Relaxed structures from a DFT study of these cases:
- tricarbonyl(trimethylenemethane)ruthenium adsorbed on a full inhibitor layer of butylphosphonic acid (bound by BuPO3H2 → PC4H10O3* + H*; 3.8 per nm²) on bare C54-TiSi2(001)
- the reaction [C4H9O3P]* + Ru(tmm)(CO)3 → [C4H9O3P]Ru(tmm)(CO)2* + CO (Ru(tmm)(CO)3 = tricarbonyl(trimethylenemethane)ruthenium) at a full inhibitor layer of butylphosphonic acid (bound by BuPO3H2 → PC4H10O3* + H*; 3.8 per nm²) on bare C54-TiSi2(001)
- tricarbonyl(trimethylenemethane)ruthenium adsorbed on a full inhibitor layer of butylphosphonic acid (bound by BuPO3H2 → PC4H10O3* + H*; 3.8 per nm²), less one molecule per cell, on bare C54-TiSi2(001)
- the reaction Ru(tmm)(CO)3 → Ru(tmm)(CO)2* + CO* (Ru(tmm)(CO)3 = tricarbonyl(trimethylenemethane)ruthenium) at a full inhibitor layer of butylphosphonic acid (bound by BuPO3H2 → PC4H10O3* + H*; 3.8 per nm²), less one molecule per cell, on bare C54-TiSi2(001)
- the reaction [C4H10O3P]* + Ru(tmm)(CO)3 → [C4H10O3P]Ru(tmm)(CO)2* + CO (Ru(tmm)(CO)3 = tricarbonyl(trimethylenemethane)ruthenium) at a full inhibitor layer of butylphosphonic acid (bound by BuPO3H2 → PC4H10O3* + H*; 3.8 per nm²), less one molecule per cell, on bare C54-TiSi2(001)

They can include metastable forms and reference structures, such as a clean host or a free molecule. Learned potentials proposed many of the starting structures, and made any amorphous part.

A slab (C30H72O20P6RuSi64Ti32), relaxed in r2SCAN+rVV10 with the first 48 atoms held:
225
Lattice="12.5473 0 0 -1.763 12.492 0 0 0 30" pbc="T T F"
Si 4.962 0.254 6
Ti 2.242 0.781 6
Si 12.07 1.307 6
Si 9.447 1.816 6
Ti 6.727 2.342 6
Si 4.008 2.869 6
Si 1.384 3.377 6
Ti 11.212 3.904 6
Si 8.493 4.43 6
Si 5.869 4.939 6
Ti 3.15 5.465 6
Si 0.43 5.992 6
Si 10.354 6.5 6
Ti 7.634 7.027 6
Si 4.915 7.553 6
Si 2.292 8.062 6
Ti -0.428 8.588 6
Si 9.4 9.115 6
Si 6.776 9.623 6
Ti 4.057 10.15 6
Si 1.338 10.676 6
Si -1.286 11.184 6
Ti 8.542 11.711 6
Si 5.822 12.238 6
Ti 0 0 8.127
Si 9.828 0.527 8.127
Si 7.204 1.035 8.127
Ti 4.485 1.562 8.127
Si 1.765 2.088 8.127
Si 11.689 2.596 8.127
Ti 8.97 3.123 8.127
Si 6.25 3.65 8.127
Si 3.627 4.158 8.127
Ti 0.907 4.684 8.127
Si 10.735 5.211 8.127
Si 8.112 5.719 8.127
Ti 5.392 6.246 8.127
Si 2.673 6.773 8.127
Si 0.049 7.281 8.127
Ti 9.877 7.808 8.127
Si 7.158 8.334 8.127
Si 4.534 8.842 8.127
Ti 1.815 9.369 8.127
Si -0.905 9.896 8.127
Si 9.019 10.404 8.127
Ti 6.299 10.931 8.127
Si 3.58 11.457 8.127
Si 0.956 11.965 8.127
Si 8.16 2.038 10.215
Si 5.245 2.723 10.249
Ti 2.679 3.128 10.234
Si 9.87 4.244 10.221
Si 8.919 6.81 10.249
Ti 3.619 7.773 10.232
Si 9.937 11.358 10.222
Si 3.562 0.566 10.342
Si 0.918 1.035 10.289
Ti 10.75 1.549 10.342
Si -0.001 3.616 10.266
Si 4.447 5.232 10.304
Si 1.845 5.669 10.329
Ti -0.861 6.238 10.259
Si 6.301 7.307 10.259
Si 0.915 8.242 10.265
Si 10.815 8.829 10.266
Ti 8.062 9.404 10.313
Si 5.337 9.908 10.252
Si 2.745 10.366 10.282
Ti 0.064 10.895 10.303
Si 7.243 11.95 10.302
Ti 7.175 4.659 10.409
Ti 4.491 12.486 10.37
Si 6.675 2.212 12.036
H 3.987 12.072 12.111
Si 10.239 3.146 12.253
Si -0.352 4.824 12.299
Si 8.649 8.031 12.303
Si 2.964 9.005 12.311
Si 0.525 9.398 12.343
Si 9.598 12.47 12.25
Si 2.871 1.854 12.374
Si 2.135 4.298 12.444
Ti 9.562 5.615 12.42
Si 6.699 6.211 12.357
Si 4.067 6.478 12.358
Si 11.236 7.539 12.382
Si 5.553 11.327 12.368
Ti 2.09 11.618 12.433
Si -0.469 12.326 12.4
Ti 5.766 8.671 12.46
Ti 10.459 10.06 12.549
Ti 8.844 0.907 12.639
Ti 0.279 2.279 12.585
Ti 4.771 3.954 12.612
Ti 1.389 6.922 12.608
Si 7.847 10.737 12.591
H 4.17 9.711 13.102
Si 8.05 3.838 13.187
H 4.008 2.159 13.367
H 5.661 12.439 13.549
H 10.729 6.592 13.648
H 8.842 5.154 14.001
O 2.657 12.022 14.209
O 7.843 10.596 14.35
O 9.638 1.172 14.439
O 12.065 2.01 14.39
O 6.115 8.723 14.454
O 10.57 9.669 14.546
O 5.066 4.014 14.598
O 1.446 6.874 14.597
O 7.515 3.476 14.76
H 9.262 8.813 15.126
H 3.754 5.362 15.171
P 7.214 9.453 15.19
P 10.843 1.647 15.262
O 0.386 9.692 15.309
H 6.574 6.202 15.431
H 10.265 3.922 15.514
O 8.403 8.467 15.499
H 2.381 0.62 15.645
P 6.238 3.87 15.598
O 3.343 8.296 15.563
P 2.414 7.063 15.748
P -1.07 10.138 15.705
P 2.723 12.072 15.746
H 3.044 9.222 15.837
H 1.164 10.167 15.751
O 3.345 5.817 15.936
O -1.136 11.606 15.981
H 10.279 12.425 16.105
O 5.899 0.127 16.167
H 3.634 1.743 16.194
C 10.405 3.091 16.215
O 11.222 0.56 16.289
C 3.235 0.729 16.321
H 5.963 1.113 16.281
C 6.524 5.505 16.278
O 2.531 10.676 16.311
H 6.005 11.023 16.408
H 8.648 5.73 16.574
O 6.015 2.82 16.66
H 9.435 2.903 16.687
C 6.613 10.161 16.707
H -0.089 3.477 16.774
H 5.606 5.757 16.817
H 11.335 8.13 16.961
H 8.54 11.062 17.063
C 7.744 5.65 17.188
C 11.078 9.175 17.169
H 5.931 9.446 17.177
C 11.477 3.406 17.258
H 0.805 6.387 17.3
C 1.568 7.171 17.31
H 1.044 8.128 17.291
H 0.79 1.165 17.442
H 11.293 5.549 17.38
H 10.004 9.21 17.35
H 7.655 7.764 17.481
C 7.748 10.58 17.643
C 2.787 0.476 17.761
H 7.849 4.754 17.805
H 4.308 7.939 17.915
H 0.748 11.92 17.864
H 11.534 2.568 17.956
C 11.195 4.678 18.042
H 1.861 2.398 18.063
C 7.627 6.87 18.098
H 8.179 9.686 18.103
H 0.355 9.874 18.11
C 1.597 1.34 18.155
H 6.881 12.432 18.281
H 3.617 0.65 18.444
H 10.157 4.669 18.376
H 3.128 9.114 18.45
C -0.701 9.727 18.372
H 2.896 6.065 18.611
H 6.653 6.869 18.591
C 2.45 7.063 18.562
H -1.087 10.726 18.593
H 3.6 3.677 18.701
H 9.708 7.037 18.682
C 3.543 8.125 18.676
C 7.317 11.539 18.74
H 5.376 5.301 18.901
C 6.018 0.688 19.042
Ru 6.205 2.558 18.98
H 0.616 4.745 18.974
H 9.258 12.435 19.014
C 8.725 6.948 19.146
C 8.068 2.54 19.162
C -0.44 4.799 19.254
H 6.523 11.083 19.34
O 4.11 12.064 19.298
H 1.786 7.141 19.429
H -0.47 7.84 19.369
O 9.186 2.552 19.459
C 4.068 3.09 19.485
C 1.098 1.047 19.564
C -0.767 8.864 19.622
C 8.499 11.928 19.614
H 0.768 0.01 19.654
C 5.856 4.69 19.655
H 0.251 1.682 19.831
H -0.599 5.734 19.794
H 8.744 6.053 19.775
H 8.583 7.811 19.801
H 3.484 2.283 19.9
H 11.914 3.981 19.95
H 10.746 8.8 19.972
C 4.185 8.138 20.055
H 4.987 8.878 20.107
H 8.961 11.042 20.064
H 6.68 5.14 20.192
H 1.874 1.2 20.317
C 5.071 3.693 20.288
H 4.606 7.162 20.307
H 9.97 0.109 20.419
H 1.164 9.489 20.386
C 0.128 9.41 20.727
H 3.453 8.391 20.826
H -0.192 10.41 21.029
C 5.832 2.762 21.084
H 5.314 1.919 21.528
H 0.112 8.771 21.611
H 6.671 3.14 21.656

A slab (C27H61O18P5RuSi64Ti32), relaxed in r2SCAN+rVV10 with the first 48 atoms held:
208
Lattice="12.5473 0 0 -1.763 12.492 0 0 0 30" pbc="T T F"
Si 4.962 0.254 6
Ti 2.242 0.781 6
Si 12.07 1.307 6
Si 9.447 1.816 6
Ti 6.727 2.342 6
Si 4.008 2.869 6
Si 1.384 3.377 6
Ti 11.212 3.904 6
Si 8.493 4.43 6
Si 5.869 4.939 6
Ti 3.15 5.465 6
Si 0.43 5.992 6
Si 10.354 6.5 6
Ti 7.634 7.027 6
Si 4.915 7.553 6
Si 2.292 8.062 6
Ti -0.428 8.588 6
Si 9.4 9.115 6
Si 6.776 9.623 6
Ti 4.057 10.15 6
Si 1.338 10.676 6
Si -1.286 11.184 6
Ti 8.542 11.711 6
Si 5.822 12.238 6
Ti 0 0 8.127
Si 9.828 0.527 8.127
Si 7.204 1.035 8.127
Ti 4.485 1.562 8.127
Si 1.765 2.088 8.127
Si 11.689 2.596 8.127
Ti 8.97 3.123 8.127
Si 6.25 3.65 8.127
Si 3.627 4.158 8.127
Ti 0.907 4.684 8.127
Si 10.735 5.211 8.127
Si 8.112 5.719 8.127
Ti 5.392 6.246 8.127
Si 2.673 6.773 8.127
Si 0.049 7.281 8.127
Ti 9.877 7.808 8.127
Si 7.158 8.334 8.127
Si 4.534 8.842 8.127
Ti 1.815 9.369 8.127
Si -0.905 9.896 8.127
Si 9.019 10.404 8.127
Ti 6.299 10.931 8.127
Si 3.58 11.457 8.127
Si 0.956 11.965 8.127
Si 8.163 2.007 10.225
Si 5.253 2.713 10.247
Ti 2.683 3.13 10.232
Si 9.87 4.239 10.226
Ti 3.608 7.785 10.239
Ti 8.068 9.38 10.211
Si 9.922 11.37 10.209
Si 3.576 0.548 10.346
Si 0.904 1.046 10.278
Ti 10.751 1.561 10.322
Si -0.006 3.62 10.269
Si 4.439 5.243 10.301
Si 1.836 5.675 10.326
Ti -0.879 6.258 10.275
Si 8.91 6.836 10.274
Si 6.298 7.316 10.251
Si 0.903 8.26 10.271
Si 10.816 8.856 10.264
Si 5.327 9.916 10.276
Si 2.752 10.359 10.285
Ti 0.061 10.896 10.31
Si 7.246 11.929 10.339
Ti 7.181 4.66 10.421
Ti 4.502 12.48 10.39
Si 6.687 2.2 12.048
Si 11.332 0.018 12.217
H 3.95 12.149 12.154
Si 10.199 3.119 12.263
Si -0.373 4.821 12.306
Si 6.673 6.226 12.345
Si 2.888 1.844 12.36
Si 2.112 4.295 12.431
Ti 9.563 5.623 12.41
Si 4.074 6.516 12.371
Si 11.197 7.604 12.389
Si 8.57 8.142 12.365
Ti 5.838 8.658 12.419
Si 3.151 9.101 12.375
Si 0.596 9.397 12.357
Si 7.764 10.577 12.406
Si -0.477 12.35 12.353
Si 5.387 11.214 12.519
Ti 2.113 11.596 12.476
Ti 0.279 2.272 12.598
Ti 4.752 3.942 12.581
Ti 1.386 6.931 12.586
Ti 10.378 10.119 12.573
Ti 8.845 0.824 12.699
Si 8.016 3.879 13.18
H 4.018 2.13 13.362
H 10.692 6.628 13.635
H 5.605 12.252 13.689
H 8.838 5.187 13.986
O 2.44 11.935 14.306
O 9.72 1.054 14.447
O 12.085 2.026 14.423
O 5.024 4.006 14.528
O 10.574 10.174 14.463
O 1.348 6.838 14.553
O 7.478 3.557 14.741
H 5.275 8.392 14.709
H 5.984 6.226 14.918
H 6.986 8.917 14.984
H 3.637 5.388 15.086
P 10.864 1.658 15.297
H 10.182 3.928 15.365
C 6.022 8.712 15.462
P 6.118 3.6 15.555
H 7.606 6.332 15.554
P 2.198 6.944 15.803
P 2.381 11.888 15.843
H 2.006 0.403 15.88
O 3.267 5.796 15.892
C 6.552 6.292 15.853
H 9.705 8.039 15.945
O 3.013 8.253 15.886
H 5.645 9.648 15.871
P 10.938 10.036 15.947
H 3.331 1.577 15.971
H 2.589 9.189 16.023
C 10.239 3.125 16.107
O -0.237 9.287 16.079
H 0.57 9.879 16.193
H 5.756 0.766 16.318
O 5.886 2.328 16.283
O 2.017 10.504 16.347
C 2.962 0.624 16.366
O 11.242 0.725 16.448
H 9.21 2.9 16.401
O 6.919 11.621 16.386
O 3.782 12.273 16.412
H 10.157 12.38 16.443
C 6.142 7.605 16.508
H 8.766 9.399 16.549
C 9.735 8.895 16.631
O -1.537 11.365 16.643
C 6.289 5.015 16.654
H 2.224 3.337 16.905
H -0.441 3.695 17.044
H 5.175 7.481 17.002
H 5.344 5.085 17.202
H 0.841 5.664 17.169
H 10.688 5.679 17.249
H 0.362 7.36 17.203
C 11.054 3.559 17.322
C 1.219 6.686 17.265
H 6.863 7.899 17.28
H 7.072 4.796 17.383
C 6.81 11.988 17.462
C 2.798 0.673 17.886
H 0.827 1.531 17.904
C 10.506 4.843 17.935
C 2.25 3.157 17.983
H 9.418 4.756 18.028
H 11.039 2.758 18.067
H 10.972 7.953 18.129
C 9.993 8.441 18.069
H 0.698 12.185 18.236
H 3.775 0.866 18.343
C 1.809 1.742 18.34
H 3.273 3.349 18.321
H 9.257 7.668 18.32
H 2.387 8.999 18.326
H 1.6 3.896 18.456
H 3.03 6.547 18.464
C 1.995 6.888 18.577
H 4.193 11.075 18.748
H 10.688 10.308 18.89
O 7.723 2.941 18.989
H 8.96 10.083 18.978
C 7.975 1.825 19.072
C 1.97 8.327 19.081
C 9.916 9.562 19.097
H -0.353 5.202 19.249
H 0.926 8.636 19.214
C 11.106 5.128 19.303
H 1.555 6.241 19.342
H 6.138 9.65 19.297
Ru 6.615 12.469 19.307
H 1.686 1.661 19.424
C 4.503 11.742 19.543
C 10.24 0.24 19.657
H 10.729 6.059 19.729
H 5.57 0.039 19.799
O 11.349 0.394 19.898
H 10.87 4.32 20.001
C 6.413 10.365 20.065
H 3.785 8.227 20.264
C 2.73 8.488 20.389
C 10.054 9.051 20.523
C 5.422 11.283 20.535
H 11.019 8.56 20.673
H 7.205 10.062 20.738
H 9.274 8.322 20.761
H 2.688 9.516 20.75
H 2.32 7.839 21.167
H 9.984 9.866 21.245
C 5.911 12.29 21.427
H 7.003 0.59 21.736
H 6.694 12.028 22.128

A slab (C27H61O18P5RuSi64Ti32), relaxed in r2SCAN+rVV10 with the first 48 atoms held:
208
Lattice="12.5473 0 0 -1.763 12.492 0 0 0 30" pbc="T T F"
Si 4.962 0.254 6
Ti 2.242 0.781 6
Si 12.07 1.307 6
Si 9.447 1.816 6
Ti 6.727 2.342 6
Si 4.008 2.869 6
Si 1.384 3.377 6
Ti 11.212 3.904 6
Si 8.493 4.43 6
Si 5.869 4.939 6
Ti 3.15 5.465 6
Si 0.43 5.992 6
Si 10.354 6.5 6
Ti 7.634 7.027 6
Si 4.915 7.553 6
Si 2.292 8.062 6
Ti -0.428 8.588 6
Si 9.4 9.115 6
Si 6.776 9.623 6
Ti 4.057 10.15 6
Si 1.338 10.676 6
Si -1.286 11.184 6
Ti 8.542 11.711 6
Si 5.822 12.238 6
Ti 0 0 8.127
Si 9.828 0.527 8.127
Si 7.204 1.035 8.127
Ti 4.485 1.562 8.127
Si 1.765 2.088 8.127
Si 11.689 2.596 8.127
Ti 8.97 3.123 8.127
Si 6.25 3.65 8.127
Si 3.627 4.158 8.127
Ti 0.907 4.684 8.127
Si 10.735 5.211 8.127
Si 8.112 5.719 8.127
Ti 5.392 6.246 8.127
Si 2.673 6.773 8.127
Si 0.049 7.281 8.127
Ti 9.877 7.808 8.127
Si 7.158 8.334 8.127
Si 4.534 8.842 8.127
Ti 1.815 9.369 8.127
Si -0.905 9.896 8.127
Si 9.019 10.404 8.127
Ti 6.299 10.931 8.127
Si 3.58 11.457 8.127
Si 0.956 11.965 8.127
Si 8.204 2.017 10.196
Si 5.231 2.676 10.234
Ti 2.664 3.137 10.241
Si 4.501 5.174 10.212
Ti 8.082 9.376 10.227
Si 2.68 10.472 10.207
Si 3.561 0.536 10.31
Si 0.913 1.045 10.269
Si -0.009 3.671 10.257
Si 9.895 4.18 10.282
Si 1.811 5.719 10.298
Ti 11.651 6.263 10.254
Si 8.91 6.833 10.292
Si 6.301 7.303 10.263
Ti 3.595 7.806 10.281
Si 0.886 8.292 10.268
Si 10.804 8.849 10.28
Si 5.346 9.884 10.297
Ti 0.015 10.936 10.322
Si 9.879 11.426 10.3
Si 7.273 11.9 10.296
Ti 6.274 0.004 10.406
Ti 10.786 1.525 10.403
Ti 7.195 4.643 10.405
Si 6.682 2.245 11.981
H 3.745 12.364 12.121
Si 4.149 6.334 12.199
Si 3.16 9.345 12.196
Si 3.024 1.779 12.323
Si -0.243 4.945 12.325
Si 6.752 6.191 12.332
Si 0.56 9.46 12.329
Ti 0.464 2.413 12.419
Si 10.368 3.044 12.367
Si 2.25 4.451 12.365
Ti 9.559 5.611 12.427
Si 11.293 7.534 12.413
Si 8.52 8.155 12.4
Si 7.607 10.591 12.408
Si -0.612 12.387 12.362
Ti 8.621 0.779 12.471
Ti 4.875 3.971 12.528
Ti 1.528 7.068 12.548
Si 5.091 11.116 12.495
Ti 2.067 11.599 12.53
Si 11.244 0.065 12.602
Ti 5.714 8.534 12.562
Ti 10.352 10.07 12.585
Si 8.234 3.661 13.21
H 4.156 2.201 13.305
H 10.7 6.608 13.644
H 4.928 11.572 13.897
H 8.96 5.032 14.002
O 2.354 7.385 14.344
O 11.077 0.391 14.353
O 8.574 0.657 14.425
O 5.358 4.219 14.524
O 4.717 8.417 14.496
O 10.592 10.059 14.494
O 2.108 11.484 14.566
O 7.689 3.376 14.812
H 4.597 5.549 15.02
H 0.203 1.595 15.092
H 11.837 3.215 15.092
P 9.8 0.298 15.245
O 5.518 0.75 15.167
P 3.626 7.589 15.183
H 0.469 11.312 15.197
C 0.21 2.668 15.255
C 1.452 3.371 15.301
H 4.593 10.43 15.278
H 2.55 1.533 15.457
P 6.399 3.794 15.581
H 0.505 5.292 15.623
P 3.09 11.981 15.649
C 2.557 2.578 15.743
O 4.196 6.205 15.652
H 8.244 6.24 15.665
H 6.627 6.915 15.665
C 1.389 4.697 15.828
H 0.12 8.631 15.803
O 7.871 11.368 15.819
O -0.299 11.498 15.781
H 5.723 1.695 15.886
H 3.528 3.037 15.867
P -1.435 10.399 15.895
H 2.313 5.236 15.958
O 4.127 10.849 16.024
H 10.003 2.45 16.181
C 7.358 6.392 16.289
H 8.701 8.742 16.266
H 8.775 11.088 16.285
H 11.094 8.099 16.359
O 5.914 2.664 16.477
C -0.692 8.875 16.501
C 9.993 1.438 16.597
H 2.558 9.158 16.603
H 7.042 9.131 16.654
C 6.794 5.067 16.759
C 3.072 8.211 16.764
O 10.08 10.959 16.821
H 10.976 1.251 17.038
H 3.26 0.453 17.105
H 2.312 7.48 17.066
C 7.956 8.694 17.063
H 7.911 1.434 17.168
C 2.262 12.175 17.221
Ru 1.089 3.102 17.338
H 5.878 5.22 17.339
H 7.499 4.569 17.436
H 1.722 11.243 17.416
C 7.721 7.263 17.487
H 4.926 9.02 17.504
C 8.888 1.3 17.643
C 4.15 8.326 17.835
C -0.196 8.876 17.949
H 8.301 9.325 17.882
H 8.608 6.845 17.978
H 4.629 7.351 17.967
H 8.901 0.288 18.059
C -0.357 4.07 18.142
H 0.383 7.959 18.11
H 0.506 9.704 18.106
H 5.433 0.979 18.233
C 0.861 1.388 18.201
H 6.915 7.219 18.229
H 9.14 3.323 18.323
C 4.939 0.018 18.403
C 2.432 3.732 18.517
H 3.967 11.759 18.49
O 11.392 4.773 18.567
O 0.735 0.393 18.75
C 9.059 2.322 18.76
H 10.542 8.13 18.828
H 10.697 9.876 18.897
C 11.255 8.944 19.006
H 3.048 9.738 19.024
O 3.289 4.138 19.159
C 3.59 8.797 19.171
H 10.013 2.142 19.271
H 6.969 2.529 19.269
H 2.851 8.073 19.534
H 3.381 0.868 19.614
C 4.13 0.073 19.696
C 7.915 2.288 19.76
H 1.801 11.632 19.803
H 5.412 9.735 19.872
H 7.815 1.294 20.203
C 4.688 8.987 20.208
H 5.231 8.054 20.376
C -0.719 8.828 20.411
H -0.195 7.878 20.548
H 8.066 3.002 20.572
H -0.003 9.632 20.607
C 4.987 0.303 20.932
H 5.484 1.273 20.89
H 3.998 12.028 21.019
H 11.047 8.89 21.17
H 4.286 9.315 21.168
H 4.384 0.274 21.841

A slab (C20H55O15P5Si64Ti32), relaxed in r2SCAN+rVV10 with the first 48 atoms held:
191
Lattice="12.5473 0 0 -1.763 12.492 0 0 0 30" pbc="T T F"
Si 4.962 0.254 6
Ti 2.242 0.781 6
Si 12.07 1.307 6
Si 9.447 1.816 6
Ti 6.727 2.342 6
Si 4.008 2.869 6
Si 1.384 3.377 6
Ti 11.212 3.904 6
Si 8.493 4.43 6
Si 5.869 4.939 6
Ti 3.15 5.465 6
Si 0.43 5.992 6
Si 10.354 6.5 6
Ti 7.634 7.027 6
Si 4.915 7.553 6
Si 2.292 8.062 6
Ti -0.428 8.588 6
Si 9.4 9.115 6
Si 6.776 9.623 6
Ti 4.057 10.15 6
Si 1.338 10.676 6
Si -1.286 11.184 6
Ti 8.542 11.711 6
Si 5.822 12.238 6
Ti 0 0 8.127
Si 9.828 0.527 8.127
Si 7.204 1.035 8.127
Ti 4.485 1.562 8.127
Si 1.765 2.088 8.127
Si 11.689 2.596 8.127
Ti 8.97 3.123 8.127
Si 6.25 3.65 8.127
Si 3.627 4.158 8.127
Ti 0.907 4.684 8.127
Si 10.735 5.211 8.127
Si 8.112 5.719 8.127
Ti 5.392 6.246 8.127
Si 2.673 6.773 8.127
Si 0.049 7.281 8.127
Ti 9.877 7.808 8.127
Si 7.158 8.334 8.127
Si 4.534 8.842 8.127
Ti 1.815 9.369 8.127
Si -0.905 9.896 8.127
Si 9.019 10.404 8.127
Ti 6.299 10.931 8.127
Si 3.58 11.457 8.127
Si 0.956 11.965 8.127
Si 0.902 1.089 10.242
Si 8.217 1.924 10.237
Ti 2.683 3.134 10.221
Si 6.321 7.254 10.238
Ti 8.05 9.396 10.249
Si 2.721 10.387 10.246
Si 3.569 0.554 10.307
Ti 10.776 1.571 10.305
Si 5.261 2.698 10.253
Si -0.019 3.636 10.267
Si 9.883 4.206 10.271
Si 4.473 5.192 10.253
Si 1.827 5.681 10.308
Ti -0.874 6.262 10.276
Si 8.934 6.826 10.286
Ti 3.611 7.777 10.278
Si 0.9 8.266 10.263
Si 10.819 8.859 10.261
Si 5.335 9.906 10.253
Ti 0.062 10.901 10.309
Si 9.863 11.424 10.267
Ti 7.206 4.622 10.387
Si 7.197 11.997 10.437
Ti 4.486 12.487 10.401
Si 6.746 2.197 12.011
H 3.854 12.291 12.139
Si 11.216 0.09 12.323
Si 2.92 1.81 12.305
Si 10.199 3.046 12.332
Si -0.381 4.832 12.317
Si 6.669 6.126 12.347
Si 4.11 6.37 12.308
Ti 5.79 8.549 12.314
Si 3.19 9.259 12.319
Si 0.622 9.382 12.341
Si -0.546 12.393 12.271
Si 2.154 4.349 12.39
Ti 9.555 5.626 12.442
Si 11.19 7.617 12.398
Si 8.544 8.135 12.395
Ti 2.077 11.618 12.432
Ti 4.783 3.897 12.536
Ti 1.429 6.951 12.537
Ti 10.392 10.143 12.454
Si 7.607 10.47 12.547
Ti 0.343 2.308 12.565
Si 5.154 11.09 12.552
H 4.068 2.06 13.294
Si 8.066 3.824 13.265
H 10.712 6.601 13.629
H 5.099 11.724 13.912
H 8.925 5.12 14.054
O 2.101 11.862 14.36
O 0.022 2.146 14.539
O 5.031 3.915 14.536
O 1.643 6.974 14.544
O 10.605 10.45 14.464
Ti 8.805 11.397 14.493
O 7.501 3.593 14.858
H 4.109 5.362 15.155
O 10.579 0.716 15.255
O 5.943 1.665 15.413
P 6.081 3.147 15.388
O 3.881 6.198 15.634
H 10.173 7.862 15.579
P 11.666 1.703 15.679
H 3.538 1.642 15.845
H 10.132 3.486 15.784
P 2.409 6.692 15.804
H -0.659 8.18 15.778
P 2.19 11.875 15.863
H 5.857 0.202 16.032
P 10.568 10.123 16.011
H 2.078 0.771 16.25
H 1.538 4.555 16.23
C 10.9 8.381 16.213
O 9.112 10.484 16.326
C 10.937 3.144 16.445
H 11.709 3.92 16.42
H 2.219 8.827 16.395
O 3.66 11.844 16.368
C 3.14 0.845 16.48
O 1.542 10.577 16.472
H 0.517 10.686 16.585
O 2.606 7.973 16.679
O -0.954 10.98 16.732
H 0.212 0.102 16.788
O -0.024 1.069 16.84
C 1.523 5.498 16.793
H 0.48 5.835 16.813
C 5.881 3.849 17.03
H 6.153 4.907 16.991
H 4.795 3.814 17.19
H 10.789 6.794 17.63
C 10.811 7.887 17.66
H 9.612 2.221 17.884
C 10.446 2.93 17.876
C 3.394 1.147 17.959
H 6.479 2.03 18.01
H 9.187 4.683 18.009
H 4.474 1.161 18.136
H 7.649 3.322 18.133
H 0.364 8.084 18.089
H 9.853 8.193 18.093
H 3.038 2.164 18.161
C 6.58 3.107 18.165
H 3.112 5 18.174
C 2.064 5.32 18.212
H 10.859 4.956 18.405
H 11.245 2.471 18.465
H 1.279 3.335 18.533
C 10.041 4.242 18.534
C -0.592 8.336 18.564
H 2.06 6.287 18.724
H -0.602 9.425 18.66
H 1.28 11.655 18.727
H 1.651 0.221 18.818
C 2.737 0.189 18.947
C 1.252 4.316 19.021
H 0.202 4.621 19.017
H 5.475 5.561 19.173
C 6.016 3.482 19.535
H 4.972 3.153 19.586
C 6.097 4.971 19.849
H 7.123 5.337 19.754
H -0.621 6.604 19.877
C -0.665 7.695 19.943
C 9.75 4.087 20.019
H 8.933 3.383 20.194
H 6.548 2.913 20.305
C 3.106 0.525 20.386
H 10.949 7.955 20.447
H 4.187 0.453 20.536
H 10.63 3.704 20.543
H 2.798 3.927 20.492
C 1.744 4.213 20.457
H 9.477 5.039 20.478
H 2.803 1.541 20.646
H 0.159 8.022 20.579
H 5.762 5.178 20.867
H 1.177 3.472 21.023
H 1.648 5.173 20.968
H 0.863 12.336 21.09
